Relaxed surfaces of Li3Ni4Al2 (P-3m1)

Miller indices refer to the conventional cell with roughly a = 4.0 Å, c = 7.5 Å. A slab's termination, or an adsorbate's site, needn't be the most stable one. Unless it was free, the lattice is the bulk crystal's, which may come from another functional.

A (0001) slab (4 Al, 6 Li and 8 Ni atoms), relaxed in r2SCAN:
18
Lattice="3.9794 0 0 -1.9897 3.4462 0 0 0 28.2441" pbc="T T F"
Li 1.99 1.149 6.894
Ni 0 0 8.208
Al 0 2.297 8.7
Ni 1.99 1.149 9.465
Li 0 0 10.456
Ni 0 2.297 11.156
Al 1.99 1.149 11.952
Ni 0 0 12.812
Li 0 2.297 13.672
Li 1.99 1.149 14.572
Ni 0 0 15.432
Al 0 2.297 16.292
Ni 1.99 1.149 17.088
Li 0 0 17.788
Ni 0 2.297 18.779
Al 1.99 1.149 19.544
Ni 0 0 20.036
Li 0 2.297 21.351
